Relaxed point defects in Ag2HgI4 (P2/m)

Each is one defect in a periodic cell, named by the atoms that it adds and removes. Nearby atoms may have rearranged, and its site needn't be the most stable one. Unless it was free, the lattice is the bulk crystal's, which may come from another functional.

One I vacancy (Ag16Hg8I31, charge +1), loosely relaxed in r2SCAN+rVV10:
55
Lattice="7.5195 -8.9394 0.3741 7.5195 8.9394 0.3741 -1.7868 0 14.5359" pbc="T T T"
Ag 3.784 -2.215 0.382
Ag 7.593 0.014 0.515
Ag 7.594 4.455 0.511
Ag 11.301 -2.249 0.776
I 5.106 -4.499 1.909
I 4.883 0.171 1.874
I 4.885 4.294 1.87
I 8.726 -2.306 1.974
I 8.842 2.233 2.018
I 8.737 6.774 1.978
I 12.627 0.037 2.296
Ag 1.784 -2.31 4.263
Hg 5.585 -0.005 4.515
Hg 5.577 4.469 4.518
Hg 5.613 -4.482 4.599
Ag 9.297 -2.156 4.635
Ag 9.305 2.231 4.729
Hg 13.15 0.009 4.978
I 0.388 -0.216 5.735
I 4.13 -2.214 5.775
I 7.966 0.01 5.943
I 7.968 4.462 5.937
I 4.356 2.233 5.962
I 7.911 -4.255 6.099
I 11.648 -2.255 6.138
Ag 1.588 2.237 6.087
I 11.695 2.226 6.21
I 1.573 -2.206 9.104
I 5.344 -0.068 9.168
I 1.625 2.234 9.188
I 5.333 4.522 9.178
I 5.247 -4.483 9.327
I 9.074 2.232 9.417
I 9.095 -2.262 9.469
I 12.764 0.011 9.707
Hg 0.117 -0.031 10.347
Ag 4.184 2.218 10.424
Ag 3.989 -2.202 10.506
Hg 7.644 -4.442 10.711
Hg 7.613 0.018 10.709
Hg 7.614 4.441 10.705
Ag 11.507 -2.272 10.883
Ag 11.43 2.237 10.926
I 0.651 0.036 13.072
I 4.824 2.231 13.098
I 4.329 -1.972 13.218
I 4.323 6.443 13.224
I 4.427 -6.71 13.271
I 8.337 -0.085 13.325
I 8.33 4.555 13.325
I 8.181 -4.497 13.435
Ag 2.233 2.242 14.064
Ag 5.47 -4.257 14.38
Ag 12.984 -0.22 14.778
Ag 9.459 2.237 15.057

One I vacancy (Ag16Hg8I31, charge -1), relaxed in r2SCAN+rVV10:
55
Lattice="7.5195 -8.9394 0.3741 7.5195 8.9394 0.3741 -1.7868 0 14.5359" pbc="T T T"
Ag 3.87 -2.221 0.318
Ag 3.867 2.205 0.284
Ag 7.616 -0.001 0.418
Ag 7.647 -4.509 0.638
Ag 7.627 4.497 0.605
Ag 11.37 -2.254 0.742
Ag 11.363 2.256 0.695
I 8.93 -6.828 2.017
I 5.071 -4.467 2.043
Hg 5.06 0.004 2.034
I 8.846 2.199 2.044
I 5.06 4.447 2.044
I 8.917 6.815 2.011
I 8.836 -2.193 2.057
I 12.625 0.007 2.367
Ag 1.811 -2.168 4.362
Ag 1.826 2.158 4.364
Hg 5.492 -4.27 4.838
Ag 9.073 2.07 4.841
Hg 5.491 4.274 4.84
Ag 9.071 -2.076 4.853
Hg 13.028 0.001 5.116
I 4.208 -1.99 5.729
I 0.424 -0.002 5.688
I 4.214 1.997 5.747
I 8.019 -4.553 5.969
I 7.732 0.001 6.025
I 8.024 4.541 5.97
I 11.6 -2.272 6.194
I 11.601 2.27 6.192
I 1.609 -2.249 9.087
I 1.606 2.253 9.092
I 5.242 -4.461 9.313
I 5.235 -0.005 9.279
I 5.244 4.456 9.301
I 9.099 -2.252 9.448
I 9.098 2.248 9.448
I 12.741 -0.004 9.655
Hg 0.112 -0.002 10.255
Ag 3.977 -2.191 10.649
Ag 3.98 2.189 10.639
Hg 7.634 -4.466 10.711
Hg 7.619 -0.001 10.67
Hg 7.635 4.464 10.701
Ag 11.463 -2.239 10.979
Ag 11.46 2.225 10.98
I 0.815 -0.005 12.909
I 4.476 -6.641 13.297
I 8.361 -0.005 13.311
I 4.497 2.206 13.342
I 4.464 6.633 13.3
I 8.27 -4.468 13.373
I 4.482 -2.211 13.353
I 8.277 4.473 13.362
Ag 13.252 -0.001 15.065

One Ag vacancy (Ag15Hg8I32, charge -1), relaxed in r2SCAN+rVV10:
55
Lattice="7.5195 -8.9394 0.3741 7.5195 8.9394 0.3741 -1.7868 0 14.5359" pbc="T T T"
Ag 3.774 -2.213 0.205
Ag 3.715 2.229 0.241
Ag 7.503 -0.012 0.379
Ag 7.512 4.485 0.378
Ag 7.577 -8.818 0.531
Ag 7.573 -4.588 0.533
Ag 11.297 -2.251 0.58
Ag 11.316 2.232 0.598
I 4.971 -4.455 2.001
I 8.825 -2.226 1.987
I 5.013 -0.002 2
I 8.823 2.236 1.969
I 5.024 4.469 1.988
I 8.824 6.7 1.992
I 8.83 -6.705 2.092
I 12.495 -0.008 2.384
Ag 1.762 -2.159 4.341
Hg 5.806 -4.492 4.615
Ag 9.283 -2.297 4.71
Hg 5.549 0.098 4.712
Ag 9.312 2.228 4.681
Hg 5.549 4.378 4.706
Hg 13.331 0.03 4.993
I 0.623 0.112 5.612
I 4.194 -2.281 5.796
I 4.082 2.238 5.885
I 8.145 -4.565 5.984
I 8.027 -0.01 5.972
I 8.031 4.478 5.966
I 11.714 -2.187 6.165
I 11.703 2.233 6.156
I 1.572 -2.246 9.038
I 1.549 2.236 9.068
I 5.213 -4.467 9.214
I 5.202 -0.008 9.254
I 5.202 4.474 9.261
I 9.092 -2.221 9.41
I 9.057 2.235 9.401
I 12.734 -0.006 9.585
Hg 0.056 -0.017 10.249
Hg 7.579 -4.449 10.624
Ag 3.937 -2.248 10.596
Hg 7.589 -0.01 10.635
Ag 3.921 2.227 10.592
Hg 7.591 4.481 10.639
Ag 11.445 2.226 10.909
Ag 11.454 -2.216 10.97
I 0.714 -0.016 12.892
I 4.412 -6.708 13.233
I 8.229 -4.463 13.273
I 4.436 -2.272 13.292
I 8.234 0.002 13.289
I 4.382 2.234 13.296
I 8.235 4.464 13.295
I 4.435 6.737 13.29

One Hg vacancy (Ag16Hg7I32, charge -2), relaxed in r2SCAN+rVV10:
55
Lattice="7.5195 -8.9394 0.3741 7.5195 8.9394 0.3741 -1.7868 0 14.5359" pbc="T T T"
Ag 0.12 0.002 0.016
Ag 4.006 -2.033 0.631
Ag 7.528 0.001 0.611
Ag 4.008 2.044 0.634
I 8.838 6.677 1.949
I 8.838 -6.677 1.951
I 5.084 -4.538 1.955
I 8.894 -2.28 1.989
I 8.894 2.278 1.984
I 5.081 4.544 1.959
I 5.158 0.003 2.244
I 12.575 -0.001 2.281
Ag 1.821 -2.185 4.289
Ag 1.831 2.172 4.287
Hg 5.523 -4.238 4.713
Ag 9.105 2.056 4.744
Hg 5.528 4.245 4.713
Ag 9.105 -2.074 4.754
Hg 13.028 0.002 5.024
I 0.435 -0.001 5.589
I 4.151 -2.088 5.795
I 4.157 2.101 5.798
I 8.023 -4.519 5.928
I 8.027 4.503 5.932
I 7.829 -0.004 6.042
I 11.622 -2.274 6.144
I 11.618 2.274 6.142
I 1.53 -2.238 9.032
I 1.532 2.232 9.034
I 5.22 -4.45 9.209
I 5.223 4.448 9.205
I 5.176 0.001 9.254
I 9.063 -2.233 9.407
I 9.063 2.228 9.406
I 12.764 0 9.587
Hg 0.056 -0.006 10.321
Ag 3.893 -2.24 10.579
Hg 7.56 -0.006 10.631
Ag 3.896 2.244 10.579
Hg 7.573 -4.457 10.653
Hg 7.573 4.449 10.653
Ag 11.454 -2.242 10.888
Ag 11.452 2.241 10.891
I 0.828 -0.001 12.91
I 4.471 -6.732 13.209
I 4.473 6.733 13.206
I 8.316 -4.516 13.269
I 4.436 -2.235 13.262
I 8.183 -0.003 13.297
I 4.437 2.233 13.262
I 8.316 4.511 13.267
Ag 5.777 -4.417 14.823
Ag 5.774 4.424 14.82
Ag 9.542 -2.235 15.055
Ag 9.546 2.24 15.061

One interstitial I atom (Ag16Hg8I33, charge +1), loosely relaxed in r2SCAN+rVV10:
57
Lattice="7.5195 -8.9394 0.3741 7.5195 8.9394 0.3741 -1.7868 0 14.5359" pbc="T T T"
Ag 3.708 -2.331 0.184
Ag 11.253 2.213 0.614
Ag 11.274 -2.145 0.701
Ag 7.562 4.409 0.708
I 8.78 -6.732 1.828
I 4.881 4.469 1.889
I 5.028 -4.523 1.953
I 8.731 -2.278 1.989
I 4.944 -0.132 1.97
I 8.765 6.76 2.044
I 8.769 2.108 2.083
I 12.544 0.068 2.345
Ag 1.719 2.322 4.157
Ag 2.008 -2.041 4.309
Hg 6.276 -0.661 4.259
Hg 6.022 5.009 4.271
Hg 5.724 -4.561 4.598
Ag 9.202 -2.106 4.689
Ag 9.342 2.31 4.747
Hg 13.226 0.1 5.001
I 4.407 2.02 4.957
I 0.581 0.094 5.619
I 4.34 -2.251 5.817
I 8.133 4.635 5.924
I 8.122 -4.464 5.991
I 11.698 -2.155 6.068
I 8.065 0.111 6.165
I 11.708 2.266 6.258
I 4.764 3.291 7.443
I 1.491 -2.268 8.979
I 1.475 2.162 9.123
I 5.177 -4.542 9.17
I 5.137 -0.119 9.285
I 9.008 -2.28 9.39
I 8.942 2.165 9.37
I 12.678 -0.05 9.467
I 5.052 4.548 10.088
Hg -0.089 -0.024 10.254
Ag 3.859 -2.374 10.518
Hg 7.484 -4.527 10.656
Hg 7.488 -0.133 10.701
Hg 7.874 4.442 10.715
Ag 3.7 1.834 10.774
Ag 11.388 2.156 10.803
Ag 11.153 -1.799 11.098
I 0.714 -0.157 12.857
I 4.347 -6.751 13.135
I 4.373 -2.328 13.206
I 8.276 -4.391 13.262
I 8.229 0.006 13.316
I 4.376 6.715 13.312
I 4.385 2.149 13.399
I 8.153 4.387 13.456
Ag 1.83 2.171 14.49
Ag 5.66 -4.558 14.655
Ag 5.665 -0.128 14.817
Ag 13.176 -0.005 15.09

One interstitial I atom (Ag16Hg8I33, charge -1), loosely relaxed in r2SCAN+rVV10:
57
Lattice="7.5195 -8.9394 0.3741 7.5195 8.9394 0.3741 -1.7868 0 14.5359" pbc="T T T"
Ag 7.734 -4.598 0.426
Ag 7.729 0.131 0.434
Ag 7.345 4.495 0.502
Ag 14.855 -0.023 0.885
Ag 11.473 -2.236 1.188
I 2.067 -2.247 1.364
I 5.209 -4.418 1.859
I 5.198 -0.065 1.854
I 4.629 4.043 1.945
I 8.724 -6.953 2.01
I 8.772 -2.235 2.029
I 8.72 2.487 2.005
I 12.131 0.433 2.304
I 6.647 6.723 3.366
Ag 1.673 2.126 4.334
Ag 1.702 -2.232 4.444
Hg 5.716 -4.515 4.51
Hg 5.71 0.037 4.504
Ag 9.295 -2.238 4.705
Ag 9.187 2.332 4.699
Hg 5.487 4.529 4.864
Hg 13.01 -0.052 5.247
I 4.22 -2.24 5.744
I 4.131 2.207 5.807
I 0.535 0.1 5.92
I 8.012 -4.497 6.017
I 8.008 0.024 6.013
I 11.643 2.253 6.185
I 8.047 4.372 6.272
I 11.37 -2.246 6.566
I 1.586 -2.236 9.028
I 1.562 2.361 9.059
I 5.248 -4.508 9.164
I 5.247 0.03 9.16
I 5.156 4.557 9.317
I 9.083 2.101 9.425
I 9.004 -2.236 9.664
I 12.681 -0.093 9.689
Hg 0.134 0.087 10.115
Ag 3.972 -2.24 10.458
Ag 3.946 2.234 10.516
Hg 7.655 4.371 10.477
Hg 7.424 -4.476 10.836
Hg 7.419 -0.002 10.834
Ag 11.458 2.219 10.892
Ag 11.405 -2.232 11.202
I 0.693 0.035 12.803
I 4.802 -2.233 13.068
I 4.546 -6.646 13.177
I 4.545 2.181 13.181
I 8.21 4.43 13.165
I 8.399 -4.476 13.361
I 8.396 0.005 13.358
I 4.438 6.705 13.539
Ag 2.239 -2.242 14.006
Ag 1.976 2.017 14.602
Ag 9.495 2.461 14.97

One interstitial Ag atom (Ag17Hg8I32, charge +1), loosely relaxed in r2SCAN+rVV10:
57
Lattice="7.5195 -8.9394 0.3741 7.5195 8.9394 0.3741 -1.7868 0 14.5359" pbc="T T T"
Ag 0.044 -0.012 0.118
Ag 3.78 2.143 0.194
Ag 7.563 4.463 0.487
Ag 11.293 2.243 0.561
I 5.067 -4.48 1.919
I 8.825 -2.25 1.878
I 5.053 -0.054 1.936
I 8.834 -6.715 2.007
I 8.832 2.214 2.007
I 4.982 4.425 1.99
I 8.866 6.688 2.071
I 12.495 -0.008 2.367
Ag 1.955 1.987 4.268
Ag 1.797 -2.25 4.396
Ag 9.492 -2.181 4.487
Hg 5.576 -4.417 4.594
Hg 5.56 -0.022 4.611
Ag 9.471 2.421 4.644
Hg 5.769 4.389 4.583
Hg 13.306 0.116 4.948
I 0.528 -0.023 5.739
I 8.069 -4.601 5.864
I 4.198 -2.238 5.911
I 8.05 0.12 5.903
I 4.212 2.228 5.888
I 8.049 4.464 6.1
I 11.754 -2.231 6.183
I 11.741 2.252 6.253
Ag 8.897 -2.26 7.216
I 1.525 -2.224 9.046
I 1.541 2.218 9.052
I 5.195 -4.466 9.201
I 5.191 0 9.199
I 5.186 4.464 9.255
I 9.061 2.273 9.423
I 12.708 0.008 9.615
I 9.01 -2.224 9.932
Hg 0.03 -0.01 10.297
Ag 3.91 -2.231 10.53
Ag 3.911 2.227 10.582
Hg 7.553 4.52 10.671
Hg 7.409 -4.723 10.768
Hg 7.394 0.307 10.776
Ag 11.432 2.242 10.944
Ag 11.635 -2.225 11.035
I 0.72 -0.043 12.938
I 4.434 -2.232 13.217
I 4.444 -6.761 13.26
I 8.302 -4.557 13.34
I 8.309 0.021 13.33
I 4.447 2.245 13.27
I 8.246 4.449 13.311
I 4.478 6.692 13.374
Ag 5.7 -4.5 14.7
Ag 1.977 -2.273 14.698
Ag 5.73 0.014 14.769
Ag 9.517 -2.273 15.068

One interstitial Hg atom (Ag16Hg9I32, charge +2), loosely relaxed in r2SCAN+rVV10:
57
Lattice="7.5195 -8.9394 0.3741 7.5195 8.9394 0.3741 -1.7868 0 14.5359" pbc="T T T"
Ag 0.082 -0.03 0.181
Ag 7.598 4.467 0.545
Ag 11.37 -2.265 0.632
I 8.872 -2.251 1.85
I 5.134 -4.49 1.858
I 5.116 -0.064 1.912
I 8.855 -6.703 2.007
I 8.865 2.191 2.005
I 4.997 4.4 1.995
I 8.885 6.682 2.115
I 12.515 0.027 2.376
Ag 2.008 1.907 4.239
Ag 1.782 -2.242 4.442
Ag 9.512 -2.142 4.467
Hg 5.848 4.289 4.545
Hg 5.4 -4.399 4.557
Hg 5.491 -0.033 4.601
Ag 9.502 2.466 4.63
Hg 13.407 0.215 4.901
I 8.055 -4.611 5.746
I 0.53 -0.007 5.781
I 8.065 0.098 5.875
I 4.223 2.217 5.908
I 4.198 -2.233 5.968
I 11.796 -2.236 6.145
I 8.057 4.448 6.131
I 11.753 2.254 6.274
Hg 8.992 -2.364 7.284
I 1.511 -2.217 9.041
I 1.521 2.204 9.06
I 5.181 -4.461 9.195
I 5.168 0.01 9.179
I 5.158 4.482 9.262
I 9.026 2.309 9.432
I 12.686 -0.001 9.62
I 8.942 -2.201 9.993
Hg -0.006 -0.043 10.323
Ag 3.9 -2.218 10.511
Ag 3.891 2.247 10.586
Hg 7.518 4.578 10.692
Hg 7.267 -4.935 10.859
Hg 7.221 0.561 10.87
Ag 11.401 2.231 10.927
Ag 11.598 -2.221 11.058
I 0.713 -0.045 12.954
I 4.456 -6.787 13.237
I 4.425 -2.219 13.195
I 8.34 -4.523 13.313
I 8.335 -0.019 13.278
I 4.466 2.258 13.269
I 8.234 4.461 13.323
I 4.463 6.694 13.397
Ag 5.704 -4.491 14.547
Ag 1.984 -2.275 14.717
Ag 5.754 0.007 14.69
Ag 2.005 2.129 14.721
Ag 9.504 2.242 15.036

One interstitial Hg atom (Ag16Hg9I32, charge +1, atomic moments summing to 0.7 μB), relaxed in r2SCAN+rVV10:
57
Lattice="7.5195 -8.9394 0.3741 7.5195 8.9394 0.3741 -1.7868 0 14.5359" pbc="T T T"
Ag 3.823 -2.242 0.248
Ag 0.082 -0.036 0.176
Ag 7.6 0.005 0.494
Ag 11.41 -2.243 0.855
I 5.092 -4.511 1.854
I 5.008 0.026 1.929
I 8.864 -6.699 1.968
I 8.822 -2.279 1.993
I 8.885 2.278 1.972
I 5.037 4.377 2.032
I 8.86 6.647 2.013
I 12.538 0.087 2.404
Ag 1.965 2.02 4.232
Ag 1.723 -2.25 4.335
Hg 5.731 -4.577 4.492
Hg 5.704 0.102 4.551
Ag 9.484 2.405 4.627
Ag 9.431 -2.23 4.652
Hg 5.722 4.509 4.66
Hg 13.259 -0.044 5.021
I 4.204 -2.258 5.681
I 0.566 -0.013 5.699
I 8.166 -4.588 5.858
I 8.158 0.102 5.872
I 4.23 2.224 5.878
I 8.081 4.454 6.076
I 11.777 2.25 6.233
I 11.724 -2.236 6.251
Hg 6.759 -2.264 7.598
I 1.605 -2.234 9.012
I 1.595 2.221 9.05
I 5.249 4.488 9.241
I 5.239 0.073 9.329
I 5.231 -4.533 9.38
I 9.108 2.237 9.396
I 9.207 -2.232 9.601
I 12.782 -0.046 9.584
Hg 0.088 -0.03 10.271
Ag 3.915 -2.212 10.574
Ag 3.921 2.345 10.62
Hg 7.63 4.49 10.631
Hg 7.668 -4.575 10.735
Hg 7.638 0.12 10.73
Ag 11.439 2.089 10.939
Ag 11.636 -2.236 11.065
I 0.74 -0.047 12.911
I 4.496 -6.816 13.233
I 4.454 -2.149 13.253
I 4.496 2.231 13.283
I 8.304 4.507 13.273
I 8.333 -4.401 13.366
I 8.295 -0.095 13.35
I 4.457 6.718 13.387
Ag 5.659 -4.476 14.536
Ag 1.95 2.201 14.556
Ag 9.466 2.229 14.878
Ag 5.748 4.462 14.887

I in place of one Ag atom (Ag15Hg8I33, charge +2), loosely relaxed in r2SCAN+rVV10:
56
Lattice="7.5195 -8.9394 0.3741 7.5195 8.9394 0.3741 -1.7868 0 14.5359" pbc="T T T"
Ag 3.78 -2.06 0.225
Ag 7.777 -0.13 0.633
Ag 7.788 4.561 0.622
I 8.657 -6.753 1.836
I 5.072 -4.558 1.915
I 8.98 -2.484 2.073
I 8.865 2.204 2.136
I 5.454 4.92 2.108
I 8.985 6.875 2.09
I 5.42 -0.417 2.152
I 12.585 0.062 2.284
Ag 1.715 2.202 4.15
Ag 1.808 -2.336 4.43
Hg 5.642 -4.431 4.633
Ag 9.332 -2.177 4.789
Ag 9.312 2.217 4.842
Hg 5.709 4.438 4.811
Hg 5.7 -0.009 4.858
Hg 13.177 -0.057 4.997
I 0.565 0.01 5.588
I 4.108 2.231 5.719
I 8.088 -4.518 5.943
I 4.188 -2.28 5.912
I 8.11 -0.004 6.158
I 11.772 2.221 6.182
I 8.094 4.444 6.159
I 11.727 -2.226 6.264
I 1.53 -2.258 9.019
I 5.139 -4.469 9.118
I 1.624 2.232 9.187
I 5.165 0.046 9.337
I 5.167 4.462 9.319
I 9.061 -2.206 9.366
I 12.675 0.017 9.496
I 8.997 2.241 9.472
Hg 0.025 0.015 10.09
Hg 7.546 -4.478 10.424
Ag 3.929 -2.301 10.494
Hg 7.611 -0.054 10.644
Ag 4.02 2.267 10.75
Hg 7.595 4.515 10.662
Ag 11.458 2.244 10.81
Ag 11.432 -2.138 10.857
I 0.27 -0.441 12.8
I 4.381 -6.662 13.141
I 7.814 -4.028 13.126
I 4.261 -1.979 13.212
I 4.252 6.541 13.195
I 8.167 0.106 13.363
I 4.591 2.292 13.438
I 8.186 4.423 13.376
Ag 5.468 -4.333 14.648
I 1.97 2.241 14.715
Ag 12.97 -0.084 15.026
Ag 9.458 -2.383 15.063
Ag 9.488 2.24 15.091

I in place of one Ag atom (Ag15Hg8I33, charge -2), relaxed in r2SCAN+rVV10:
56
Lattice="7.5195 -8.9394 0.3741 7.5195 8.9394 0.3741 -1.7868 0 14.5359" pbc="T T T"
Ag 7.612 -4.778 0.506
Ag 7.605 4.71 0.617
Ag 11.275 -2.097 0.825
Ag 11.331 2.089 0.864
I 9.103 -6.772 1.999
I 5.19 -0.02 1.963
I 9.11 6.776 1.999
I 5.112 -4.452 2.059
I 8.861 -2.226 2.137
I 8.868 2.221 2.123
I 5.075 4.449 2.076
I 12.951 -0.014 2.175
Ag 1.884 -2.27 4.325
Ag 1.895 2.282 4.324
Hg 5.759 -0.002 4.611
Hg 5.748 -4.398 4.696
Hg 5.752 4.397 4.696
Ag 9.362 -2.229 4.812
Ag 9.346 2.235 4.807
Hg 13.115 -0.001 4.91
I 0.513 0.008 5.547
I 4.226 -2.193 5.907
I 4.23 2.185 5.911
I 8.096 -4.5 6.127
I 8.06 0 6.129
I 8.093 4.504 6.12
I 11.769 -2.243 6.249
I 11.764 2.237 6.243
I 1.278 -2.087 9.027
I 1.287 2.134 9.052
I 4.898 -4.41 9.284
I 5.057 -0.007 9.293
I 4.891 4.395 9.301
I 8.784 -2.264 9.475
I 12.501 -0.023 9.543
I 8.776 2.29 9.465
Hg 7.302 -4.522 10.622
Hg -0.221 0.155 10.637
Hg 7.343 4.633 10.568
Ag 3.648 -2.18 10.775
Hg 7.335 0.023 10.796
Ag 3.66 2.154 10.787
Ag 11.237 -2.095 10.923
Ag 11.231 2.057 10.892
I 2.209 -0.059 12.452
I -1.473 0.04 13.033
I 3.781 -5.985 13.098
I 8.085 -4.965 13.19
I 7.986 4.929 13.21
I 3.823 6.035 13.153
I 8.449 0.015 13.257
I 4.961 -2.407 13.358
I 4.875 2.39 13.376
Ag 2.177 -2.165 14.493
Ag 2.151 2.045 14.517
Ag 5.815 -0.001 14.654

I in place of one Ag atom (Ag15Hg8I33, charge +1, atomic moments summing to 0.8 μB), relaxed in r2SCAN+rVV10:
56
Lattice="7.5195 -8.9394 0.3741 7.5195 8.9394 0.3741 -1.7868 0 14.5359" pbc="T T T"
Ag 3.766 -2.205 0.21
Ag 7.713 -0.083 0.713
Ag 7.729 4.528 0.712
I 8.682 -6.719 1.87
I 5.102 -4.566 1.913
I 8.958 -2.419 2.06
I 8.947 6.867 2.067
I 5.317 -0.447 2.191
I 8.876 2.222 2.156
I 5.333 4.922 2.159
I 12.624 0.091 2.286
Ag 1.772 2.215 4.191
Ag 1.85 -2.317 4.394
Hg 5.662 -4.419 4.615
Ag 9.378 -2.179 4.766
Hg 5.753 -0.011 4.845
Hg 5.747 4.433 4.816
Ag 9.353 2.225 4.856
Hg 13.194 -0.068 4.984
I 0.578 0.006 5.586
I 4.148 2.222 5.777
I 8.1 -4.5 5.95
I 4.204 -2.286 5.922
I 8.142 -0.005 6.165
I 11.804 2.226 6.19
I 8.13 4.454 6.16
I 11.741 -2.212 6.283
I 1.513 -2.26 8.992
I 5.096 -4.47 9.124
I 1.582 2.239 9.135
I 5.146 0.016 9.326
I 5.158 4.47 9.318
I 9.04 -2.195 9.362
I 12.641 0.011 9.49
I 8.962 2.246 9.464
Hg -0.02 0.024 10.089
Hg 7.492 -4.473 10.438
Ag 3.868 -2.294 10.525
Hg 7.579 -0.054 10.663
Ag 3.971 2.258 10.698
Hg 7.585 4.537 10.674
Ag 11.411 2.233 10.8
Ag 11.398 -2.153 10.886
I 0.393 -0.45 12.745
I 4.374 -6.685 13.124
I 7.923 -4.014 13.09
I 4.288 -2.039 13.226
I 4.293 6.551 13.215
I 8.137 0.109 13.362
I 4.574 2.257 13.396
I 8.149 4.389 13.375
Ag 5.53 -4.378 14.575
I 1.974 2.238 14.709
Ag 13.038 -0.053 14.947
Ag 9.476 -2.258 15.072
Ag 9.49 2.235 15.092

I in place of one Hg atom (Ag16Hg7I33, charge -1), loosely relaxed in r2SCAN+rVV10:
56
Lattice="7.5195 -8.9394 0.3741 7.5195 8.9394 0.3741 -1.7868 0 14.5359" pbc="T T T"
Ag 0.036 0.002 0.071
Ag 7.528 4.427 0.431
Ag 7.531 -4.424 0.453
Ag 11.339 -2.201 0.607
Ag 11.337 2.208 0.604
I 4.725 0 1.818
I 8.779 -6.663 1.991
I 5.017 -4.445 2.001
I 8.884 -2.197 1.981
I 8.881 2.2 1.979
I 5.02 4.445 1.999
I 8.78 6.66 1.988
I 12.561 0.003 2.378
I 6.439 -0.001 4.086
Ag 1.743 -2.238 4.307
Ag 1.755 2.236 4.307
Hg 5.553 -4.054 4.692
Ag 9.425 -2.239 4.692
Ag 9.43 2.229 4.686
Hg 5.557 4.035 4.687
Hg 13.086 -0.009 5.101
I 0.503 0.001 5.639
I 7.995 -4.397 5.943
I 7.998 4.386 5.937
I 3.9 -2.323 6.056
I 3.904 2.316 6.063
I 11.799 -2.325 6.202
I 8.298 -0.004 6.249
I 11.798 2.309 6.203
I 1.502 -2.211 9.099
I 1.497 2.214 9.103
I 5.209 -4.483 9.233
I 5.234 0 9.179
I 5.209 4.489 9.229
I 9.072 -2.274 9.481
I 9.074 2.274 9.48
I 12.683 -0.001 9.623
Hg -0.004 -0.003 10.311
Ag 3.95 -2.217 10.507
Ag 3.95 2.224 10.501
Hg 7.567 0.001 10.641
Hg 7.538 -4.497 10.688
Hg 7.539 4.498 10.684
Ag 11.45 -2.249 10.978
Ag 11.453 2.249 10.978
I 0.736 0.001 12.941
I 4.467 -2.263 13.21
I 4.466 2.258 13.205
I 4.444 -6.705 13.29
I 8.249 -4.441 13.323
I 8.226 -0.003 13.29
I 8.257 4.44 13.317
I 4.443 6.707 13.288
Ag 1.979 -2.314 14.694
Ag 1.984 2.32 14.7
Ag 5.635 0.001 14.884

Ag in place of one I atom (Ag17Hg8I31, charge +2), relaxed in r2SCAN+rVV10:
56
Lattice="7.5195 -8.9394 0.3741 7.5195 8.9394 0.3741 -1.7868 0 14.5359" pbc="T T T"
Ag 7.574 -0.044 0.443
Ag 7.578 4.514 0.408
Ag 3.906 -2.168 0.528
Ag 11.418 -2.303 0.897
I 4.975 0.206 1.926
I 8.806 2.24 1.911
I 4.988 4.263 1.909
I 8.86 -2.204 2.013
I 8.865 6.662 2.009
I 5.386 -4.331 2.073
Ag 11.517 2.232 2.143
I 12.896 -0.15 2.457
Ag 1.94 -2.376 4.292
Hg 5.715 4.477 4.546
Hg 5.723 -0.01 4.557
Ag 9.437 2.233 4.598
Ag 9.45 -2.089 4.67
Hg 5.75 -4.466 4.839
Hg 13.264 -0.005 5.228
I 4.246 -2.194 5.847
I 0.635 -0.224 5.774
I 8.113 0.057 5.966
I 4.484 2.235 5.992
I 8.109 4.42 5.956
I 8.137 -4.229 6.173
I 11.762 -2.283 6.223
I 11.743 2.235 6.226
Ag 1.734 2.249 6.251
I 1.589 -2.185 9.083
I 5.269 -0.072 9.142
I 5.263 4.531 9.155
I 1.625 2.236 9.279
I 5.225 -4.537 9.401
I 9.113 -2.274 9.456
I 9.124 2.239 9.479
I 12.759 0.06 9.749
Hg 0.104 -0.058 10.367
Ag 4.2 2.222 10.449
Ag 3.984 -2.223 10.527
Hg 7.595 0.007 10.592
Hg 7.602 4.464 10.578
Hg 7.63 -4.411 10.73
Ag 11.51 -2.242 10.893
Ag 11.396 2.219 11.126
I 0.742 0.003 13.067
I 4.9 2.231 13.106
I 4.331 -2.025 13.249
I 8.294 -0.278 13.242
I 8.298 4.76 13.23
I 4.326 6.511 13.242
I 4.586 -6.72 13.431
I 8.259 -4.462 13.436
Ag 9.298 2.248 13.765
Ag 2.282 2.243 13.913
Ag 5.621 -4.211 14.448
Ag 5.643 8.66 14.49

Ag in place of one I atom (Ag17Hg8I31, charge -2), loosely relaxed in r2SCAN+rVV10:
56
Lattice="7.5195 -8.9394 0.3741 7.5195 8.9394 0.3741 -1.7868 0 14.5359" pbc="T T T"
Ag 4.123 -2.212 0.227
Ag 7.865 -0.013 0.39
Ag 7.65 4.399 0.74
Ag 4.371 2.154 0.772
Ag 11.892 -2.543 1.177
I 9.08 -6.768 1.652
I 5.339 -4.555 1.802
I 9.148 -2.296 1.87
I 5.432 -0.262 1.939
I 9.083 6.726 1.918
I 9.164 2.178 1.96
I 12.867 0.075 2.237
I 5.334 4.291 2.448
Ag 1.452 2.09 4.034
Ag 1.851 -2.097 4.299
Hg 3.911 0.842 4.431
Hg 5.422 -4.455 4.602
Ag 8.901 -1.734 4.593
Ag 8.974 2.273 4.753
Hg 12.801 -0.255 5.009
I 0.254 -0.028 5.573
I 8.073 -4.514 5.726
I 4.221 -2.246 5.813
I 7.385 0.236 5.77
I 8.021 4.651 5.902
I 11.303 -2.25 6.133
I 11.539 2.221 6.095
Hg 5.236 3.46 6.186
Ag 2.796 2.396 6.523
I 1.542 -2.266 8.963
I 1.561 2.228 9.014
I 5.28 -4.511 9.068
I 5.124 0.114 9.237
I 8.98 2.283 9.31
I 8.974 -2.155 9.371
I 5.168 4.596 9.486
I 12.711 -0.048 9.568
Hg -0.041 -0.154 10.3
Ag 3.929 -2.28 10.405
Hg 7.399 -4.261 10.749
Hg 7.46 0.108 10.656
Ag 3.843 2.308 10.695
Hg 7.622 4.473 10.731
Ag 11.366 2.249 10.756
Ag 11.208 -2.092 11.06
I 1.147 0.006 12.711
I 4.645 -6.741 13.022
I 4.71 -2.31 13.048
I 8.612 -4.54 13.115
I 8.466 -0.026 13.156
I 4.686 2.259 13.306
I 8.436 4.519 13.319
I 4.608 6.656 13.285
Ag -1.463 -0.08 14.268
Ag 6.037 -4.452 14.685
Ag 9.755 2.218 14.939
